Relaxed surfaces of CsSb2O6 (Fd-3m)

Miller indices refer to the conventional cell with roughly a = 10.3 Å. A slab's termination, or an adsorbate's site, needn't be the most stable one. Unless it was free, the lattice is the bulk crystal's, which may come from another functional.

A (311) slab (8 Cs, 48 O and 16 Sb atoms, net moment 4.7 μB), relaxed in r2SCAN+rVV10 with the first 29 atoms held:
72
Lattice="7.2967 0 0 -3.6483 12.1001 0 0 0 28.1621" pbc="T T F"
O 0.389 0.748 11.748
O 3.26 0.748 11.748
O 1.824 6.916 12.411
O -0.389 8.448 12.525
O 4.037 8.448 12.525
Cs 5.472 2.75 12.691
O -1.824 10.685 12.972
Sb 1.824 0.55 13.08
Sb 0 6.6 13.08
Sb 3.648 6.6 13.08
O 1.824 2.516 13.189
Cs 1.824 10.45 13.469
O 0.389 4.752 13.635
O 3.26 4.752 13.635
O -1.824 6.285 13.749
O 0.389 0.352 14.413
O 3.26 0.352 14.413
Sb 1.824 3.85 14.636
O 0.389 7.348 14.859
O 3.26 7.348 14.859
O 5.472 1.416 15.522
O 0.389 2.948 15.637
O 3.26 2.948 15.637
Cs -1.824 9.35 15.802
O 1.824 5.185 16.083
Sb 0 1.1 16.191
Sb 3.648 1.1 16.191
Sb 1.824 7.15 16.191
O 1.824 9.116 16.3
O 1.221 11.058 7.01
O 2.427 11.058 7.01
O -1.143 6.162 8.108
O 4.791 6.162 8.108
Sb 5.472 2.681 8.392
O -0.343 1.659 9.137
O 3.991 1.659 9.137
O 1.824 0.176 9.155
O 5.472 4.076 9.77
Cs 1.824 8.275 9.895
O -1.824 7.945 10.049
O 1.824 11.577 10
Sb 5.472 6.022 10.149
Sb -3.562 12.078 10.051
Sb -0.087 12.078 10.051
O -0.379 10.222 10.442
O 4.027 10.222 10.442
Cs 1.824 3.733 10.639
O -0.275 5.823 11.217
O 3.924 5.823 11.217
Sb -1.824 9.324 11.545
Cs 5.472 4.857 16.277
O 1.824 0.836 16.879
O 0.362 11.398 16.902
O 3.287 11.398 16.902
O 0.344 6.87 17.583
O 3.305 6.87 17.583
Sb 1.824 10.458 17.752
O -0.339 1.914 18.031
O 3.987 1.914 18.031
Cs 1.824 3.869 18.635
O 0.421 9.514 18.836
O 3.227 9.514 18.836
Sb 5.472 1.524 19.154
Sb 0.066 7.701 19.264
Sb 3.583 7.701 19.264
O 1.824 11.727 19.328
Cs -1.824 11.527 19.39
O -1.824 8.306 19.51
O -1.191 5.576 19.721
O 4.839 5.576 19.721
O 1.824 7.223 20.135
O 5.472 2.459 20.708

A (100) slab (4 Cs, 24 O and 8 Sb atoms, net moment 1.4 μB), relaxed in r2SCAN+rVV10 with the first 12 atoms held:
36
Lattice="7.2967 0 0 0 7.2967 0 0 0 26.1492" pbc="T T F"
O 1.824 3.648 11.32
Sb 1.824 1.824 12.06
Sb 1.824 5.472 12.06
O 1.824 0 12.8
Cs 5.472 0 13.35
O 0.389 2.213 13.35
O 3.26 2.213 13.35
O 0.389 5.084 13.35
O 3.26 5.084 13.35
O 5.472 3.648 13.899
Sb 0 3.648 14.639
Sb 3.648 3.648 14.639
O 4.796 1.347 8.207
O 6.149 1.347 8.207
O 4.796 5.949 8.207
O 6.149 5.949 8.207
Cs 1.824 3.648 8.511
O 1.824 0 8.659
Sb 3.706 0 9.616
Sb 7.239 0 9.616
O 5.472 0 10.473
O 0.421 1.527 10.656
O 3.227 1.527 10.656
O 0.421 5.77 10.656
O 3.227 5.77 10.656
Cs 5.472 3.648 11.017
O 1.824 3.648 15.393
Cs 1.824 0 15.644
O 4.021 2.178 16.002
O 6.924 2.178 16.002
O 4.021 5.118 16.002
O 6.924 5.118 16.002
Sb 5.472 1.945 17.192
Sb 5.472 5.352 17.192
O 5.472 0 17.688
O 5.472 3.648 18.213

A (411) slab (18 Cs, 108 O and 36 Sb atoms, net moment 7.7 μB), relaxed in r2SCAN+rVV10 with the first 54 atoms held:
162
Lattice="7.2967 0 0 0 30.9571 0 0 0 26.8465" pbc="T T F"
Sb 0 0 11.838
Sb 3.648 0 11.838
Cs 1.824 3.87 11.838
Cs 5.472 27.087 11.838
O 4.037 12.962 12.317
O 6.908 12.962 12.317
O 0.389 20.701 12.317
O 3.26 20.701 12.317
Sb 5.472 9.459 12.446
O 5.472 19.165 12.357
Sb 1.824 24.938 12.446
O 1.824 26.904 12.357
O 1.824 22.971 12.536
O 5.472 30.71 12.536
O 4.037 5.956 12.576
O 6.908 5.956 12.576
O 0.389 29.174 12.576
O 3.26 29.174 12.576
Cs 1.824 15.049 13.054
Sb 0 18.918 13.054
Sb 3.648 18.918 13.054
Cs 5.472 22.788 13.054
O 0.389 0.923 13.533
O 3.26 0.923 13.533
O 4.037 8.663 13.533
O 6.908 8.663 13.533
O 1.824 7.126 13.573
O 5.472 14.865 13.573
Sb 5.472 12.899 13.662
Sb 1.824 28.377 13.662
O 5.472 10.932 13.752
O 4.037 17.135 13.792
O 6.908 17.135 13.792
O 1.824 18.672 13.752
O 0.389 24.874 13.792
O 3.26 24.874 13.792
Cs 5.472 3.01 14.271
Sb 0 6.879 14.271
Sb 3.648 6.879 14.271
Cs 1.824 10.749 14.271
O 4.037 19.842 14.749
O 6.908 19.842 14.749
O 0.389 27.581 14.749
O 3.26 27.581 14.749
O 1.824 2.826 14.789
O 5.472 26.044 14.789
Sb 1.824 0.86 14.879
Sb 5.472 16.338 14.879
O 0.389 5.096 15.008
O 3.26 5.096 15.008
O 5.472 6.633 14.968
O 4.037 12.835 15.008
O 6.908 12.835 15.008
O 1.824 29.851 14.968
O 5.472 29.045 7.558
O 4.739 24.768 8.031
O 6.206 24.768 8.031
Sb 3.679 5.176 8.209
Sb 7.266 5.176 8.209
O 1.143 17.951 8.167
O 2.505 17.951 8.167
O 5.472 1.112 8.531
Cs 1.824 1.357 8.532
Cs 5.472 9.12 8.639
O 1.824 4.976 8.737
O 1.824 24.322 8.715
O 4.059 3.385 8.797
O 6.886 3.385 8.797
Sb 1.824 14.551 8.772
O 1.167 10.917 8.924
O 2.481 10.917 8.924
Sb 5.472 30.212 8.947
O 0.333 13.653 9.626
O 3.315 13.653 9.626
Sb 3.653 23.953 9.563
Sb 7.292 23.953 9.563
Cs 1.824 27.879 9.619
Cs 5.472 20.187 9.694
O 4.091 6.196 9.788
O 6.854 6.196 9.788
O 5.472 12.083 9.829
Sb 5.472 2.574 9.942
O 1.824 19.899 9.927
O 0.425 22.155 10.003
O 3.223 22.155 10.003
O 1.824 16.057 10.051
O 3.985 29.937 10.105
O 6.96 29.937 10.105
Sb 1.824 18.005 10.214
O 5.472 23.508 10.225
Sb 3.655 12.029 10.691
Sb 7.29 12.029 10.691
Cs 5.472 15.732 10.845
O 4.027 1.702 10.925
O 6.918 1.702 10.925
Cs 1.824 8.049 10.919
O 0.372 25.095 11.029
O 3.277 25.095 11.029
O 1.824 0.196 11.138
O 5.472 4.08 11.175
O 5.472 7.997 11.158
Sb 1.824 21.433 11.244
Sb 5.472 6.04 11.263
O 4.013 10.218 11.264
O 6.932 10.218 11.264
O 0.275 17.937 11.307
O 3.374 17.937 11.307
O 1.824 11.959 11.367
Cs 5.472 29.588 15.24
Cs 1.824 22.036 15.289
Sb 0.03 25.798 15.457
Sb 3.618 25.798 15.457
O 5.472 21.739 15.757
O 0.277 7.867 16.031
O 3.371 7.867 16.031
O 4.023 15.567 16.036
O 6.922 15.567 16.036
Sb 5.472 19.799 15.961
Sb 1.824 4.357 16.077
O 3.965 23.975 16.242
O 6.98 23.975 16.242
O 1.824 25.595 16.18
O 0.353 0.696 16.268
O 3.295 0.696 16.268
O 5.472 17.894 16.3
Cs 5.472 9.949 16.42
Cs 1.824 17.581 16.433
Sb 3.732 13.762 16.627
Sb 7.213 13.762 16.627
O 1.824 14.258 16.578
Sb 5.472 23.145 17.026
O 5.472 2.317 17.113
Sb 1.824 7.783 17.119
O 0.431 3.629 17.32
O 3.217 3.629 17.32
O 1.824 9.762 17.284
O 4.038 26.62 17.255
O 6.907 26.62 17.255
O 1.824 5.894 17.41
O 5.472 13.663 17.525
Cs 5.472 5.568 17.62
Sb 3.654 1.825 17.748
Sb 7.291 1.825 17.748
O 0.344 12.201 17.715
O 3.305 12.201 17.715
Cs 1.824 28.661 17.714
O 4.278 20.304 17.767
O 6.667 20.304 17.767
O 1.824 20.227 18.143
O 4.44 21.499 18.272
O 6.505 21.499 18.272
Sb 5.472 26.158 18.422
O 1.824 1.449 18.586
Sb 1.824 11.248 18.556
O 5.472 24.201 18.66
O 1.142 7.878 19.16
O 2.506 7.878 19.16
O 4.739 0.961 19.253
O 6.206 0.961 19.253
O 1.221 15.137 19.466
O 2.427 15.137 19.466
O 5.472 27.068 19.979
